Relaxed structures from a DFT study of these cases:
- W on Ga's site near the interface of amorphous Al2O3 on amorphous InGaZnO4
- W on Ga's site with added H near the interface of amorphous Al2O3 on amorphous InGaZnO4

They can include metastable forms and reference structures, such as a clean host or a free molecule. Learned potentials proposed many of the starting structures, and made any amorphous part.

A periodic cell (Al52Ga19In20O158WZn20, charge -2, net moment 1 μB), relaxed in r2SCAN:
270
Lattice="11 0 0 0 11 0 0 0 25.6374" pbc="T T T"
O 7.586 9.497 0.2
O 0.315 9.941 0.197
Ga 8.288 3.784 0.304
In 2.55 3.967 0.463
O 5.665 7.183 0.595
Zn 7.038 0.295 0.736
Zn 3.593 0.569 0.713
Ga 5.67 5.287 1.017
O 8.912 5.389 1.039
In 9.437 9.125 1.039
O 5.86 3.25 1.127
In 10.918 6.17 1.149
In 3.53 7.51 1.104
O 1.374 7.744 1.119
O 3.824 5.387 1.272
O 3.09 2.248 1.613
O 9.131 2.708 1.552
O 3.347 9.821 1.553
O 0.412 0.992 1.731
Zn 0.035 2.932 1.699
Zn 1.47 9.672 1.856
O 0.937 4.571 2.148
O 5.789 0.362 2.3
O 8.776 10.686 2.358
O 9.696 7.577 2.497
Ga 5.753 2.192 2.568
O 6.347 5.527 2.776
Zn 8.453 5.848 2.934
Ga 10.359 0.313 3.08
O 4.157 7.701 3.099
Ga 2.775 2.085 3.41
Zn 8.861 2.896 3.462
O 0.427 9.778 3.516
In 4.228 9.907 3.477
O 7.151 2.167 3.772
O 1.117 6.804 3.79
O 4.519 2.771 3.852
Zn 4.87 4.779 3.934
In 7.29 0.001 4.035
Ga 1.297 4.938 3.99
In 6.023 7.313 4.047
Ga 10.763 8.028 3.964
O 2.868 0.405 4.078
O 1.468 3.037 4.209
O 9.41 4.572 4.182
O 6.041 9.357 4.285
O 10.048 1.486 4.45
Zn 2.9 7.188 4.542
O 3.129 5.209 4.667
O 7.906 6.857 4.793
Zn 1.662 10.301 5.132
O 3.08 8.971 5.275
O 6.161 4.314 5.418
O 8.652 10.127 5.355
Ga 5.579 2.555 5.474
Zn 0.099 2.955 5.611
O 6.123 0.848 5.686
O 10.511 8.166 5.745
O 0.739 4.933 5.92
In 8.281 4.958 5.879
O 5.049 6.861 5.907
In 8.444 8.272 6.341
In 9.712 0.53 6.425
In 2.679 4.301 6.61
O 4.125 2.687 6.703
Zn 0.091 6.564 6.743
O 0.676 10.732 6.729
In 4.414 8.565 6.874
O 9.675 2.636 6.985
O 1.452 2.554 7.142
Zn 5.74 5.526 7.137
O 9.167 6.403 7.288
Zn 2.794 1.197 7.37
O 6.591 8.983 7.406
O 3.995 10.669 7.537
In 6.161 0.07 7.568
O 7.336 4.42 7.715
O 1.52 7.588 7.65
Ga 0.737 9.251 7.847
O 8.248 0.476 7.972
O 4.119 4.894 8.178
In 8.025 2.584 8.509
O 6.033 1.929 8.559
Ga 4.577 3.073 8.615
In 0.074 2.917 8.716
O 10.093 9.014 8.705
Zn 8.399 5.61 8.944
O 4.116 8.32 8.946
O 6.302 6.505 9.067
O 3.364 1.845 9.341
O 1.799 9.934 9.308
Zn 2.36 7.379 9.397
Ga 3.647 10.095 9.354
O 9.336 3.85 9.589
In 6.766 8.52 9.576
O 10.406 1.173 9.836
O 1.508 3.932 9.807
Ga 4.95 5.604 9.929
In 8.742 10.664 9.913
O 5.235 10.633 10.106
Ga 10.239 7.909 10.216
O 5.241 3.777 10.338
O 8.692 6.928 10.398
O 0.752 6.968 10.545
Zn 0.724 10.941 10.515
O 7.827 1.525 10.624
Zn 5.877 1.563 10.591
O 3.411 6.367 10.723
Ga 2.513 2.66 10.769
O 10.276 9.509 11.349
In 9.343 2.681 11.473
O 1.833 1.133 11.566
In 1.403 5.246 11.556
Zn 7.671 6.051 11.775
O 3.304 9.222 11.791
O 5.686 6.069 11.871
Ga 4.312 7.453 12.032
O 0.022 3.654 12.145
O 2.94 3.842 12.123
Zn 4.815 10.433 12.057
Zn 4.778 4.273 12.282
O 5.142 1.283 12.413
O 8.208 4.333 12.383
O 5.809 8.7 12.452
O 10.104 1.149 12.965
Ga 10.065 9.075 13.103
Ga 0.961 1.221 13.153
O 8.423 7.904 13.181
Ga 2.33 8.989 13.366
O 3.289 7.272 13.526
O 0.601 8.171 13.601
O 0.781 5.487 13.744
Ga 5.925 1.927 13.881
O 5.746 3.82 13.93
Al 0.096 3.904 13.874
W 6.888 8.525 13.997
O 1.524 10.661 13.953
O 7.719 2.173 14.135
Al 7.98 3.955 14.05
O 6.551 10.304 14.345
O 1.103 2.558 14.383
O 9.524 9.924 14.614
Al 0.613 6.846 14.793
In 9.33 1.04 14.926
O 9.603 3.82 14.853
O 7.427 5.446 14.985
O 5.667 7.698 15.192
O 3.123 9.155 15.158
Al 5.683 4.991 15.288
Al 3.667 7.419 15.325
O 4.132 5.678 15.461
O 5.352 1.375 15.574
O 10.099 7.163 15.705
Al 1.952 10.361 15.692
O 3.104 3.337 15.938
O 1.984 6.74 15.862
Al 6.321 10.954 15.991
O 7.976 8.268 16.08
Al 9.789 8.932 16.064
Al 1.438 2.48 16.165
Al 2.551 5.017 16.159
Al 8.464 6.428 16.158
O 7.998 0.214 16.449
O 2.255 0.931 16.358
O 0.445 9.607 16.409
O 10.585 1.852 16.494
O 0.761 4.221 16.457
Al 4.549 2.626 16.571
Al 9.917 3.563 16.714
O 5.768 3.938 16.738
O 5.519 9.706 16.877
Al 6.34 8.051 16.976
O 8.979 5.07 17.188
O 8.102 2.786 17.263
O 6.891 6.328 17.369
O 4.098 7.629 17.37
Al 7.292 4.33 17.595
O 2.708 10.093 17.744
Al 7.963 1.184 17.924
O 2.66 5.177 17.939
Al 4.185 9.289 17.918
O 4.246 1.837 18.069
Al 0.97 9.522 18.119
Al 2.598 0.956 18.244
O 1.566 2.488 18.164
Al 2.807 6.85 18.368
Al 1.172 4.288 18.517
O 6.486 0.511 18.649
O 10.317 3.448 18.566
O 1.404 7.89 18.573
O 10.178 9.04 18.585
O 6.787 8.443 18.706
Al 10.922 1.772 18.77
O 0.862 0.147 18.882
O 9.364 0.823 18.894
O 0.127 5.702 18.855
Al 9.486 4.979 19.235
Al 7.262 6.745 19.166
O 7.489 4.669 19.334
Al 10.724 7.37 19.281
O 8.983 6.774 19.361
Al 5.099 1.419 19.574
O 4.59 9.294 19.669
Al 9.518 10.264 19.707
Al 6.408 9.901 19.81
O 3.31 0.753 20.001
O 3.484 6.751 20.007
O 1.858 4.248 20.325
O 5.97 6.333 20.313
O 0.474 1.867 20.532
O 6 2.739 20.467
O 8.016 10.132 20.521
Al 1.02 0.153 20.774
Al 6.171 4.568 20.765
Al 4.898 7.7 20.797
O 2.025 9.657 20.834
O 5.618 0.28 20.913
O 9.798 4.665 20.965
Al 2.958 5.44 21.047
O 0.118 7.413 21.007
Al 3.733 10.293 21.052
O 10.467 10.347 21.134
Al 1.329 3.013 21.476
O 6.273 8.703 21.459
O 4.39 4.523 21.588
Al 6.628 1.612 21.842
Al 0.087 5.741 21.839
Al 1.647 8.13 21.788
O 3.674 8.367 22.004
O 8.279 2.321 22.247
O 1.879 6.283 22.169
Al 7.614 9.595 22.163
O 7.194 4.844 22.271
Al 8.865 4.182 22.395
O 2.712 2.444 22.485
O 1.066 0.392 22.574
O 0.504 4.002 22.65
O 3.893 10.927 22.799
Al 4.164 3.352 22.899
Al 10.633 10.226 22.919
O 7.011 0.081 23.023
O 9.081 9.07 23.011
O 5.624 2.377 23.114
O 9.789 5.933 23.087
Al 2.51 0.867 23.337
O 0.769 8.813 23.274
O 5.032 6.467 23.427
Al 4.163 7.934 23.638
Al 6.572 5.775 23.661
Al 9.284 7.451 23.773
Al 5.377 10.837 23.781
Al 8.738 1.739 23.88
O 10.028 0.552 24.179
O 9.329 3.551 24.169
O 7.572 7.171 24.17
O 5.386 9.124 24.244
Al 0.104 3.965 24.335
O 4.069 3.498 24.652
O 2.838 8.031 24.749
O 2.185 0.595 24.995
Al 5.724 2.65 25.005
O 6.676 4.611 25.023
Al 1.058 8.395 25.02
O 5.217 0.836 25.231
O 7.523 1.971 25.164
O 0.983 5.205 25.179
O 10.27 7.682 25.218
Al 6.577 8.235 25.211
O 0.603 2.617 25.343
Al 0.477 0.781 25.522

A periodic cell (Al52Ga19In20O158WZn20, charge +3), relaxed in r2SCAN:
270
Lattice="11 0 0 0 11 0 0 0 25.6374" pbc="T T T"
Ga 8.301 3.718 0.321
O 7.546 9.471 0.258
O 0.261 9.921 0.257
In 2.576 3.94 0.522
Zn 6.922 0.248 0.675
Zn 3.549 0.545 0.686
O 5.704 7.181 0.686
In 9.399 9.083 1.034
Ga 5.708 5.291 1.058
O 8.983 5.287 1.115
In 10.949 6.13 1.129
In 3.574 7.481 1.08
O 5.864 3.227 1.19
O 1.393 7.716 1.165
O 3.856 5.356 1.391
O 9.106 2.625 1.618
O 3.167 2.186 1.723
Zn 0.003 2.913 1.664
O 3.313 9.899 1.713
O 0.45 0.983 1.77
Zn 1.452 9.646 1.82
O 0.968 4.494 2.183
O 5.815 0.288 2.393
O 9.677 7.527 2.512
O 8.8 10.592 2.469
Ga 5.732 2.119 2.574
O 6.423 5.541 2.855
Zn 8.509 5.775 2.961
Ga 10.365 0.321 3.069
O 4.322 7.714 3.064
Ga 2.846 2.017 3.496
Zn 8.845 2.868 3.495
O 0.396 9.737 3.483
In 4.27 9.894 3.55
O 7.131 2.121 3.824
O 1.081 6.682 3.81
Zn 4.971 4.722 3.909
Ga 10.768 7.968 3.925
O 4.596 2.7 3.977
Ga 1.367 4.838 3.994
In 6.151 7.358 4.123
In 7.38 10.931 4.085
Zn 2.929 7.084 4.221
O 1.562 2.976 4.312
O 9.459 4.495 4.271
O 2.971 0.471 4.518
O 10.081 1.446 4.508
O 6.043 9.398 4.483
O 3.231 5.154 4.657
O 8.032 6.868 4.902
Zn 1.532 10.104 5.023
O 2.959 8.831 5.075
Ga 5.851 2.463 5.449
O 6.311 4.255 5.467
O 8.7 10.065 5.505
Zn 0.159 2.927 5.647
O 10.727 8.188 5.739
O 6.622 0.912 5.942
In 8.385 4.991 5.949
O 5.195 6.874 5.948
O 0.895 4.854 5.981
In 9.789 0.518 6.46
In 8.732 8.204 6.496
Zn 2.947 0.948 6.563
In 2.836 4.188 6.581
Zn 0.375 6.56 6.633
O 0.813 10.758 6.703
O 4.327 2.566 6.785
In 3.943 8.237 6.814
Zn 5.729 5.345 7.018
O 9.783 2.649 7.065
O 1.683 2.47 7.18
O 4.214 10.421 7.203
O 9.499 6.287 7.287
O 1.811 7.661 7.523
In 6.524 10.72 7.579
O 7.08 8.68 7.682
Ga 0.85 9.265 7.8
O 7.401 4.582 7.868
O 4.041 5.259 7.982
O 8.541 0.393 8.158
In 8.111 2.606 8.529
Ga 4.566 2.316 8.63
O 10.199 9.026 8.605
O 6.243 1.674 8.719
In 0.275 3.019 8.708
O 4.287 8.194 8.91
Zn 8.783 5.594 8.963
Ga 3.957 10.109 9.049
O 2.05 9.689 9.237
O 3.527 0.967 9.407
Zn 2.28 7.537 9.468
In 6.409 8.099 9.546
O 9.513 3.885 9.633
O 0.002 1.217 9.703
O 5.796 10.194 9.677
Ga 4.483 5.349 9.786
O 1.687 3.928 9.941
Zn 1.664 0.439 9.951
In 9.437 10.899 10.01
O 4.463 3.493 10.078
O 8.521 7.192 10.144
Ga 10.217 7.996 10.203
O 6.053 6.172 10.321
O 0.587 6.817 10.306
O 8.189 1.579 10.522
Zn 6.419 0.809 10.647
O 3.304 6.438 10.765
Ga 2.923 3.029 11.028
O 10.434 9.529 11.244
In 1.165 5.252 11.583
Zn 7.654 6.168 11.624
O 2.279 1.385 11.68
In 9.174 2.914 11.68
O 7.848 10.122 11.666
O 3.22 9.379 11.786
Ga 4.128 7.669 11.885
O 5.841 8.402 11.945
Zn 3.802 0.135 12.004
O 5.287 1.207 12.164
O 0.039 3.391 12.306
O 2.852 4.193 12.419
O 8.157 4.57 12.397
O 10.168 0.85 12.837
Ga 0.899 1.527 12.921
W 7.219 9.111 12.963
O 8.133 7.6 13.081
Ga 10.642 9.925 13.063
O 0.61 8.299 13.438
Ga 2.332 8.986 13.408
O 0.431 5.579 13.516
O 3.397 7.338 13.482
Ga 5.936 2.004 13.662
O 7.778 2.183 13.669
O 5.799 3.826 13.823
O 1.352 10.725 13.779
Zn 3.96 4.43 13.883
Al 7.689 4.097 14.04
Al 0.035 3.985 14.149
O 6.42 10.15 14.223
O 9.227 9.841 14.297
O 1.051 2.542 14.36
Al 0.525 6.944 14.577
O 9.381 3.745 14.821
In 9.223 1.142 14.851
O 7.382 5.545 15.053
O 3.054 9.25 15.101
O 5.315 1.459 15.355
O 4.035 5.646 15.4
Al 3.681 7.498 15.377
O 10.067 7.19 15.493
O 5.559 7.547 15.464
O 1.907 6.765 15.608
Al 1.857 10.411 15.692
O 3.065 3.42 15.774
Al 9.672 8.93 15.801
Al 6.157 10.956 15.814
Al 5.758 5.766 15.876
O 0.625 4.287 16.007
Al 1.364 2.516 16.114
Al 2.365 5.087 16.124
Al 8.517 6.49 16.098
O 7.832 0.316 16.265
O 2.206 0.995 16.263
O 8.109 8.275 16.334
O 0.26 9.697 16.284
O 10.497 1.891 16.428
Al 4.571 2.758 16.449
Al 9.752 3.574 16.695
O 5.705 4.104 16.757
O 5.41 9.779 16.84
Al 6.427 8.232 16.912
O 8.033 2.82 17.22
O 8.927 5.139 17.192
O 3.797 7.651 17.343
O 6.727 6.34 17.4
Al 7.244 4.36 17.627
O 2.579 10.12 17.613
Al 7.877 1.184 17.832
O 4.231 1.902 17.92
O 2.421 5.216 17.872
Al 4.06 9.292 17.873
O 1.5 2.588 18.037
Al 2.56 1.02 18.147
Al 0.802 9.575 18.055
Al 2.616 6.874 18.407
O 10.293 3.509 18.506
O 1.256 7.95 18.533
O 6.437 0.548 18.626
Al 10.856 1.801 18.72
Al 1.107 4.301 18.724
O 6.677 8.495 18.697
O 10.123 9.115 18.674
O 0.821 0.213 18.82
O 9.29 0.856 18.809
O 0.08 5.741 18.977
Al 7.169 6.808 19.169
Al 9.409 5.038 19.266
Al 10.626 7.449 19.336
O 7.457 4.696 19.355
O 8.896 6.824 19.375
Al 5.061 1.502 19.484
O 4.479 9.333 19.635
Al 9.422 10.335 19.715
Al 6.322 9.953 19.792
O 3.279 0.853 19.873
O 3.381 6.736 19.987
O 5.893 6.367 20.328
O 1.88 4.218 20.379
O 0.451 1.922 20.465
O 5.934 2.786 20.467
O 7.923 10.194 20.525
Al 0.948 0.191 20.743
Al 4.795 7.748 20.746
Al 6.128 4.61 20.795
O 5.513 0.336 20.872
O 2.02 9.744 20.869
O 9.749 4.681 20.98
Al 3.714 10.453 20.969
Al 2.923 5.465 21.116
O 0.067 7.476 21.056
O 10.392 10.424 21.133
O 6.164 8.755 21.446
Al 1.3 2.981 21.523
O 4.363 4.581 21.677
Al 6.566 1.642 21.829
Al 0.031 5.768 21.846
Al 1.629 8.165 21.804
O 3.586 8.242 22.029
Al 7.549 9.6 22.147
O 1.795 6.276 22.201
O 8.233 2.333 22.27
O 7.16 4.854 22.309
Al 8.837 4.18 22.416
O 2.696 2.447 22.533
O 0.988 0.485 22.558
O 0.439 3.971 22.661
O 3.846 10.918 22.779
Al 4.135 3.372 22.95
Al 10.584 10.254 22.905
O 6.95 0.092 23.01
O 9.029 9.078 23.008
O 9.764 5.917 23.128
O 5.594 2.387 23.151
Al 2.461 0.848 23.333
O 0.75 8.874 23.302
Al 6.564 5.758 23.718
O 5.005 6.44 23.663
Al 4.132 7.915 23.651
Al 9.265 7.457 23.766
Al 5.327 10.826 23.76
Al 8.694 1.717 23.883
O 9.991 0.536 24.223
O 9.313 3.521 24.228
O 7.568 7.159 24.21
Al 0.099 3.938 24.348
O 5.35 9.122 24.268
O 4.058 3.474 24.724
O 2.828 8.076 24.805
O 2.143 0.533 24.998
Al 5.715 2.642 25.032
Al 1.036 8.403 25.024
O 6.696 4.597 25.103
O 7.497 1.944 25.201
O 1.015 5.155 25.215
O 10.265 7.661 25.236
Al 6.544 8.213 25.211
O 5.193 0.805 25.257
O 0.606 2.593 25.379
Al 0.438 0.759 25.521

A periodic cell (Al52Ga19In20O158WZn20, charge +3), relaxed in r2SCAN:
270
Lattice="11 0 0 0 11 0 0 0 25.6374" pbc="T T T"
O 7.558 9.469 0.242
Ga 8.297 3.738 0.304
O 0.268 9.915 0.258
In 2.579 3.94 0.502
Zn 6.936 0.244 0.662
Zn 3.542 0.522 0.679
O 5.691 7.177 0.658
In 9.402 9.082 1.04
Ga 5.702 5.296 1.055
O 8.98 5.305 1.103
In 10.948 6.136 1.148
In 3.575 7.497 1.082
O 5.854 3.226 1.175
O 1.391 7.713 1.157
O 3.85 5.361 1.375
O 9.086 2.641 1.599
Zn 10.983 2.903 1.627
O 3.333 9.827 1.645
O 3.116 2.186 1.665
O 0.437 0.983 1.755
Zn 1.459 9.64 1.835
O 0.94 4.469 2.187
O 5.822 0.266 2.37
Ga 5.762 2.1 2.549
O 9.64 7.545 2.54
O 8.796 10.605 2.454
O 6.416 5.557 2.854
Zn 8.474 5.805 2.947
Ga 10.363 0.321 3.064
O 4.311 7.701 3.091
Ga 2.837 2.002 3.445
Zn 8.82 2.889 3.474
O 0.397 9.75 3.496
In 4.269 9.884 3.519
O 1.041 6.719 3.749
O 7.134 2.097 3.811
O 4.59 2.696 3.9
Zn 4.966 4.693 3.864
Ga 1.347 4.881 3.957
Ga 10.736 8.007 3.954
In 7.362 10.901 4.074
Zn 2.867 7.131 4.224
In 6.063 7.317 4.242
O 2.951 0.399 4.304
O 9.415 4.519 4.258
O 1.675 3.025 4.396
O 10.112 1.492 4.474
O 6.023 9.374 4.498
O 3.235 5.21 4.58
O 7.956 6.87 4.976
Zn 1.578 10.183 5.024
O 2.935 8.826 5.121
Ga 5.775 2.424 5.428
O 6.25 4.225 5.479
O 8.744 10.068 5.452
Zn 0.099 2.993 5.61
O 10.688 8.189 5.772
O 6.604 0.894 5.915
O 0.87 4.909 5.904
In 8.362 4.983 5.959
O 5.13 6.85 6.133
In 2.792 4.03 6.326
In 9.752 0.577 6.41
In 8.677 8.229 6.512
O 4.212 2.423 6.629
Zn 0.341 6.566 6.657
O 0.804 10.782 6.721
In 3.874 8.274 6.895
Zn 2.778 0.921 6.979
O 9.727 2.694 7.024
Zn 5.71 5.282 7.087
O 1.54 2.521 7.167
O 4.172 10.375 7.241
O 9.477 6.31 7.32
O 1.747 7.694 7.588
In 6.411 10.801 7.602
O 7.08 8.786 7.75
Ga 0.782 9.307 7.842
O 7.416 4.581 7.855
O 4.066 4.657 8.024
O 8.474 0.455 8.095
Ga 4.447 2.625 8.543
In 8.107 2.621 8.495
O 6.138 1.898 8.642
O 10.147 9.06 8.705
In 0.282 3.029 8.763
Zn 8.77 5.576 8.976
O 4.234 8.27 9.039
O 3.353 1.123 9.063
Ga 3.898 10.201 9.118
O 1.977 9.746 9.294
Zn 2.094 7.633 9.539
O 9.496 3.839 9.649
In 6.37 8.147 9.58
O 0.017 1.177 9.668
O 5.725 10.385 9.701
Ga 4.292 5.255 9.796
In 9.443 10.895 9.884
O 1.725 3.932 10.002
O 5.905 6.097 9.977
Zn 1.727 0.504 10.119
O 8.339 7.102 10.198
O 4.485 3.455 10.295
Ga 9.992 7.961 10.297
O 0.439 6.869 10.377
Zn 6.216 1.177 10.501
O 8.139 1.469 10.538
O 3.154 6.43 10.709
Ga 2.926 3.045 11.222
Zn 7.188 5.733 11.382
O 9.873 9.474 11.378
In 1.073 5.234 11.568
O 2.294 1.412 11.719
In 9.191 2.768 11.72
Ga 4.045 7.727 11.667
O 5.765 8.589 11.727
O 3.266 9.496 11.743
O 5.285 1.252 12.162
O 0.021 3.409 12.315
O 8.175 4.505 12.345
Zn 4.899 10.428 12.306
O 2.863 4.346 12.509
O 10.206 0.842 12.792
O 5.853 6.354 12.831
Ga 0.971 1.452 12.976
Ga 10.544 9.907 13.097
O 0.684 8.334 13.33
O 3.623 7.548 13.45
O 8.032 7.921 13.444
Ga 2.382 9.152 13.365
Zn 4.328 4.966 13.509
O 0.355 5.6 13.495
Ga 5.945 2.051 13.646
W 6.34 7.982 13.56
O 7.813 2.162 13.681
O 5.878 3.848 13.909
O 1.347 10.73 13.856
Al 7.744 4.103 14.026
O 5.978 9.886 14.002
Al 0.048 3.981 14.133
O 1.046 2.534 14.374
Al 0.55 6.986 14.486
O 9.503 9.993 14.594
O 9.397 3.764 14.835
In 9.239 1.1 14.883
O 7.435 5.575 15.073
O 3.066 9.262 15.123
O 5.273 1.391 15.278
O 5.742 7.608 15.324
O 4.148 5.72 15.379
Al 3.592 7.514 15.372
O 1.949 6.715 15.482
O 10.163 7.2 15.512
Al 6.071 10.819 15.587
Al 1.873 10.421 15.715
O 3.078 3.414 15.839
O 0.638 4.283 16.012
Al 5.822 5.641 15.95
Al 9.807 8.931 15.965
Al 1.411 2.521 16.118
Al 2.414 5.051 16.069
Al 8.639 6.46 16.089
O 7.695 0.254 16.161
O 2.24 0.99 16.292
O 10.527 1.87 16.448
Al 4.572 2.694 16.408
O 8.223 8.218 16.43
O 0.417 9.614 16.396
Al 9.788 3.546 16.687
O 5.755 4.027 16.782
O 5.494 9.689 16.801
Al 6.578 8.243 17.038
O 8.066 2.712 17.212
O 8.883 5.09 17.201
O 3.844 7.651 17.274
O 6.605 6.405 17.417
Al 7.284 4.201 17.675
O 2.676 10.135 17.678
Al 7.836 1.055 17.762
O 2.452 5.231 17.825
O 4.277 1.869 17.916
Al 4.14 9.283 17.873
O 1.517 2.582 18.048
Al 0.923 9.551 18.134
Al 2.599 1.02 18.166
Al 2.702 6.855 18.402
O 10.288 3.485 18.5
O 1.341 7.913 18.581
O 6.441 0.475 18.66
O 9.292 0.758 18.718
Al 10.85 1.767 18.677
Al 1.142 4.292 18.686
O 10.183 9.072 18.663
O 0.856 0.208 18.828
O 6.766 8.493 18.784
O 0.092 5.717 18.922
Al 7.19 6.752 19.197
Al 9.441 5.013 19.265
Al 10.666 7.412 19.328
O 7.456 4.687 19.354
O 8.922 6.79 19.354
Al 5.083 1.471 19.492
O 4.525 9.304 19.64
Al 9.439 10.287 19.704
O 3.309 0.852 19.894
Al 6.353 9.948 19.853
O 3.46 6.703 19.975
O 1.889 4.221 20.358
O 5.937 6.354 20.378
O 0.431 1.916 20.451
O 5.964 2.765 20.457
O 7.959 10.204 20.566
Al 0.953 0.195 20.739
Al 6.128 4.584 20.818
Al 4.838 7.734 20.78
O 2.024 9.736 20.846
O 5.528 0.321 20.904
O 9.766 4.672 20.98
O 0.082 7.447 21.049
Al 3.722 10.428 20.977
Al 2.945 5.452 21.104
O 10.415 10.393 21.117
Al 1.296 2.979 21.498
O 6.191 8.758 21.481
O 4.375 4.548 21.659
Al 6.584 1.627 21.833
Al 1.638 8.162 21.799
Al 0.053 5.756 21.86
O 3.598 8.261 22.016
O 1.826 6.275 22.185
Al 7.576 9.6 22.181
O 8.248 2.32 22.262
O 7.173 4.832 22.315
Al 8.848 4.164 22.414
O 0.99 0.477 22.547
O 2.692 2.439 22.513
O 0.463 3.978 22.655
O 3.844 10.91 22.782
Al 4.136 3.348 22.937
Al 10.595 10.243 22.898
O 6.97 0.09 23.036
O 9.055 9.068 23.019
O 5.598 2.372 23.141
O 9.779 5.911 23.131
Al 2.459 0.845 23.326
O 0.762 8.864 23.295
O 5.015 6.443 23.596
Al 4.134 7.913 23.645
Al 6.569 5.758 23.708
Al 9.274 7.447 23.777
Al 5.329 10.825 23.76
Al 8.695 1.702 23.88
O 9.995 0.524 24.213
O 9.316 3.518 24.213
O 7.571 7.16 24.201
Al 0.1 3.937 24.341
O 5.349 9.12 24.267
O 4.062 3.474 24.703
O 2.825 8.048 24.788
O 2.14 0.522 24.986
Al 5.711 2.635 25.025
Al 1.042 8.396 25.025
O 6.696 4.607 25.099
O 7.495 1.946 25.19
O 1.007 5.148 25.224
O 10.269 7.657 25.242
Al 6.548 8.215 25.207
O 5.19 0.804 25.254
O 0.598 2.581 25.356
Al 0.438 0.748 25.513
